Relaxed structures: Pnma YScO3(001) on Cmc21 HfGeTe4(010)

2 cells of YScO3(001) on 2 of HfGeTe4(010), with [010] along [100]; the film is strained by +0.9% and −3.5% in the plane and +1.2% along its normal. The learned potential PET-MAD placed the film on the substrate, for up to three pairs of terminations. DFT then relaxed up to 6 Å on each side of the interface, with the rest of the substrate held and the rest of the film rigid, and the same atoms of each slab alone.

The interface (12 Ge, 12 Hf, 84 O, 28 Sc, 48 Te and 28 Y atoms), relaxed in r2SCAN+rVV10:
212
Lattice="7.9606 0 0 0 11.0356 0 0 0 57.6" pbc="T T F"
Te 0.003 10.693 7.135
Te 3.983 10.693 7.135
Te 0.002 2.099 8.38
Te 3.982 2.099 8.38
Te 1.984 8.017 8.723
Te 5.965 8.017 8.723
Hf 1.988 0.031 9.262
Hf 5.969 0.031 9.262
Te 1.99 4.679 10.388
Te 5.97 4.679 10.388
Ge 3.977 7.636 10.487
Ge 7.958 7.636 10.487
Ge 1.988 2.111 11.165
Ge 5.969 2.111 11.165
Te -0.001 10.209 11.269
Te 3.98 10.209 11.269
Hf 0 5.528 12.389
Hf 3.98 5.528 12.389
Te 0 2.525 12.913
Te 3.98 2.525 12.913
Te 1.99 7.589 13.22
Te 5.97 7.589 13.22
Te 1.99 5.193 14.555
Te 5.97 5.193 14.555
Te 1.99 10.711 15.172
Te 5.97 10.711 15.172
Te 1.99 2.071 16.506
Te 5.97 2.071 16.506
Te 0 8.043 16.814
Te 3.98 8.043 16.814
Hf 0 0.01 17.337
Hf 3.98 0.01 17.337
Te 0 4.68 18.486
Te 3.98 4.68 18.486
Ge 1.99 7.607 18.56
Ge 5.97 7.607 18.56
Ge 0 2.09 19.264
Ge 3.98 2.09 19.264
Te 1.99 10.198 19.338
Te 5.97 10.198 19.338
Hf 1.99 5.528 20.486
Hf 5.97 5.528 20.486
Te 1.99 2.525 21.01
Te 5.97 2.525 21.01
Te 0 7.589 21.318
Te 3.98 7.589 21.318
Te 0 5.193 22.652
Te 3.98 5.193 22.652
Te 0 10.711 23.269
Te 3.98 10.711 23.269
Te 0 2.071 24.603
Te 3.98 2.071 24.603
Te 1.99 8.043 24.911
Te 5.97 8.043 24.911
Hf 1.991 0.002 25.437
Hf 5.969 0.002 25.437
Te 1.997 4.643 26.592
Te 5.955 4.642 26.593
Ge 0 7.59 26.652
Ge 3.98 7.591 26.659
Ge 1.989 2.066 27.395
Ge 5.965 2.066 27.395
Te -0.001 10.179 27.425
Te 3.98 10.18 27.428
Hf 3.976 5.5 28.589
Hf 7.957 5.491 28.555
Te 3.976 2.459 29.17
Te 7.957 2.464 29.151
Te 1.978 7.554 29.319
Te 5.986 7.552 29.32
Te 1.966 5.163 30.795
Te 5.97 5.161 30.797
O 2.128 3.242 32.38
O 5.773 3.241 32.379
O 7.929 1.1 32.547
O 2.14 8.938 32.486
O 5.759 8.937 32.485
Y 7.93 9.682 32.961
Sc 1.886 1.394 33.232
Sc 6.013 1.393 33.232
O 7.931 7.417 33.151
Y 3.953 4.279 33.25
Sc 1.92 7.082 33.324
Sc 5.98 7.082 33.324
Y 3.95 9.779 33.273
Y 7.929 3.773 33.449
O 3.949 0.988 33.567
O 3.95 6.526 33.682
O 1.415 5.196 34.338
O 6.482 5.195 34.338
O 6.485 10.749 34.415
O 1.412 10.751 34.416
O 1.375 2.402 34.884
O 6.52 2.401 34.886
O 1.769 7.717 35.208
O 6.131 7.716 35.209
O 3.949 3.685 35.296
O 3.95 9.376 35.369
Y 7.931 6.545 35.822
Y 7.929 0.951 35.889
Sc 1.95 4.094 36.034
Sc 5.949 4.094 36.037
Sc 1.936 9.564 36.022
Sc 5.963 9.563 36.024
Y 3.951 1.559 36.109
Y 3.95 7.158 36.09
O 7.93 4.37 36.681
O 7.93 9.824 36.699
O 2.51 0.227 37.073
O 5.393 0.229 37.072
O 2.563 5.677 37.116
O 5.335 5.678 37.117
O 2.501 2.969 37.688
O 5.392 2.97 37.688
O 2.501 8.487 37.688
O 5.392 8.488 37.688
O 7.931 1.585 38.044
O 7.931 7.103 38.044
Y 3.947 4.358 38.647
Y 3.947 9.876 38.647
Sc 1.962 1.284 38.749
Sc 5.942 1.284 38.748
Sc 1.962 6.802 38.749
Sc 5.942 6.802 38.748
Y 7.936 3.728 38.85
Y 7.936 9.245 38.85
O 3.95 0.987 39.452
O 3.95 6.505 39.452
O 1.42 5.118 39.811
O 6.49 5.116 39.811
O 1.42 10.636 39.811
O 6.49 10.634 39.811
O 1.42 2.359 40.427
O 6.49 2.356 40.427
O 1.42 7.877 40.427
O 6.49 7.874 40.427
O 3.951 3.747 40.786
O 3.951 9.265 40.786
Y 7.937 0.968 41.388
Y 7.937 6.486 41.388
Sc 1.96 4.042 41.489
Sc 5.941 4.043 41.489
Sc 1.96 9.559 41.489
Sc 5.941 9.561 41.489
Y 3.947 1.599 41.59
Y 3.947 7.117 41.59
O 7.93 4.342 42.193
O 7.93 9.86 42.193
O 2.499 0.21 42.55
O 5.392 0.211 42.551
O 2.499 5.728 42.55
O 5.392 5.729 42.551
O 2.501 2.969 43.169
O 5.392 2.97 43.17
O 2.501 8.487 43.169
O 5.392 8.488 43.17
O 7.931 1.585 43.525
O 7.931 7.103 43.525
Y 3.947 4.358 44.128
Y 3.947 9.876 44.128
Sc 1.962 1.284 44.231
Sc 5.942 1.284 44.23
Sc 1.962 6.802 44.231
Sc 5.942 6.802 44.23
Y 7.936 3.728 44.331
Y 7.936 9.245 44.331
O 3.95 0.987 44.933
O 3.95 6.505 44.933
O 1.42 5.118 45.293
O 6.49 5.116 45.292
O 1.42 10.636 45.293
O 6.49 10.634 45.292
O 1.378 2.356 45.886
O 6.529 2.354 45.885
O 1.378 7.874 45.886
O 6.529 7.871 45.885
O 3.952 3.734 46.25
O 3.952 9.252 46.25
Y 7.935 0.959 46.863
Y 7.935 6.477 46.863
Sc 1.985 4.004 46.956
Sc 5.921 4.002 46.954
Sc 1.985 9.522 46.956
Sc 5.921 9.52 46.954
Y 3.95 1.589 47.112
Y 3.95 7.107 47.112
O 7.932 4.346 47.636
O 7.932 9.864 47.636
O 2.433 0.208 47.977
O 5.456 0.197 47.983
O 2.433 5.726 47.977
O 5.456 5.715 47.983
O 2.523 2.858 48.57
O 5.384 2.852 48.567
O 2.523 8.376 48.57
O 5.384 8.37 48.567
O 7.933 1.616 49.444
O 7.933 7.134 49.444
Sc 2.028 1.102 49.72
Sc 5.88 1.101 49.716
Y 7.935 3.88 49.737
Y 3.957 4.261 49.68
Sc 2.028 6.62 49.72
Sc 5.88 6.618 49.716
Y 7.935 9.398 49.737
Y 3.957 9.779 49.68
O 3.953 1.045 50.279
O 3.953 6.563 50.279
O 6.109 4.75 50.498
O 1.801 4.752 50.5
O 1.801 10.269 50.5
O 6.109 10.267 50.498

The strained slab of Pnma YScO3(001) alone (84 O, 28 Sc and 28 Y atoms), relaxed in r2SCAN+rVV10:
140
Lattice="7.9606 0 0 0 11.0356 0 0 0 32" pbc="T T F"
O 7.925 0.986 7.049
O 2.074 3.22 6.976
O 5.816 3.223 6.978
O 2.136 8.898 7.016
O 5.76 8.894 7.012
O 7.928 7.274 7.481
Y 7.926 9.649 7.502
Y 3.944 4.132 7.697
Sc 1.874 1.383 7.75
Sc 6.017 1.385 7.75
Sc 1.914 7.033 7.841
Sc 5.982 7.031 7.841
Y 3.951 9.75 7.794
Y 7.927 3.751 7.946
O 3.947 6.389 7.899
O 3.946 0.963 8.055
O 1.392 5.187 8.89
O 6.504 5.187 8.892
O 1.41 10.71 8.96
O 6.476 10.707 8.957
O 1.364 2.353 9.442
O 6.524 2.352 9.443
O 1.753 7.688 9.7
O 6.141 7.688 9.699
O 3.946 3.649 9.811
O 3.946 9.308 9.887
Y 7.925 0.913 10.42
Y 7.927 6.484 10.366
Sc 1.948 4.05 10.542
Sc 5.945 4.05 10.545
Sc 1.929 9.534 10.543
Sc 5.964 9.533 10.546
Y 3.948 1.537 10.65
Y 3.947 7.137 10.681
O 7.927 4.332 11.226
O 7.927 9.772 11.234
O 2.52 0.174 11.611
O 5.378 0.176 11.61
O 2.561 5.644 11.642
O 5.333 5.645 11.642
O 2.498 2.922 12.217
O 5.389 2.923 12.218
O 2.498 8.44 12.217
O 5.389 8.441 12.218
O 7.928 1.538 12.573
O 7.928 7.056 12.573
Y 3.944 4.31 13.176
Y 3.944 9.828 13.176
Sc 1.96 1.237 13.279
Sc 5.939 1.237 13.278
Sc 1.96 6.755 13.279
Sc 5.939 6.755 13.278
Y 7.933 3.68 13.38
Y 7.933 9.198 13.38
O 3.948 0.94 13.981
O 3.948 6.458 13.981
O 1.417 5.071 14.341
O 6.487 5.068 14.341
O 1.417 10.589 14.341
O 6.487 10.586 14.341
O 1.418 2.311 14.957
O 6.487 2.309 14.957
O 1.418 7.829 14.957
O 6.487 7.827 14.957
O 3.948 3.7 15.316
O 3.948 9.218 15.316
Y 7.934 0.921 15.918
Y 7.934 6.439 15.918
Sc 1.958 3.994 16.019
Sc 5.939 3.996 16.019
Sc 1.958 9.512 16.019
Sc 5.939 9.514 16.019
Y 3.944 1.552 16.119
Y 3.944 7.07 16.119
O 7.927 4.295 16.723
O 7.927 9.813 16.723
O 2.497 0.163 17.08
O 5.389 0.164 17.08
O 2.497 5.681 17.08
O 5.389 5.682 17.08
O 2.498 2.922 17.699
O 5.389 2.923 17.699
O 2.498 8.44 17.699
O 5.389 8.441 17.699
O 7.928 1.538 18.055
O 7.928 7.056 18.055
Y 3.944 4.31 18.658
Y 3.944 9.828 18.658
Sc 1.96 1.237 18.76
Sc 5.939 1.237 18.759
Sc 1.96 6.755 18.76
Sc 5.939 6.755 18.759
Y 7.933 3.68 18.861
Y 7.933 9.198 18.861
O 3.948 0.94 19.463
O 3.948 6.458 19.463
O 1.417 5.071 19.822
O 6.487 5.068 19.822
O 1.417 10.589 19.822
O 6.487 10.586 19.822
O 1.375 2.308 20.416
O 6.526 2.306 20.415
O 1.375 7.826 20.416
O 6.526 7.824 20.415
O 3.949 3.687 20.779
O 3.949 9.205 20.779
Y 7.932 0.911 21.393
Y 7.932 6.429 21.393
Sc 1.982 3.957 21.486
Sc 5.918 3.955 21.484
Sc 1.982 9.475 21.486
Sc 5.918 9.473 21.484
Y 3.947 1.542 21.642
Y 3.947 7.06 21.642
O 7.929 4.299 22.166
O 7.929 9.817 22.166
O 5.453 0.15 22.512
O 2.43 0.161 22.507
O 2.43 5.678 22.507
O 5.453 5.668 22.512
O 2.52 2.811 23.1
O 5.381 2.805 23.097
O 2.52 8.328 23.1
O 5.381 8.322 23.097
O 7.93 1.569 23.974
O 7.93 7.087 23.974
Sc 2.026 1.055 24.25
Sc 5.878 1.053 24.246
Y 3.954 4.214 24.209
Sc 2.026 6.573 24.25
Sc 5.878 6.571 24.246
Y 3.954 9.732 24.209
Y 7.933 3.832 24.267
Y 7.933 9.35 24.267
O 3.951 0.998 24.808
O 3.951 6.516 24.808
O 1.798 4.704 25.029
O 6.106 4.702 25.027
O 1.798 10.222 25.029
O 6.106 10.22 25.027
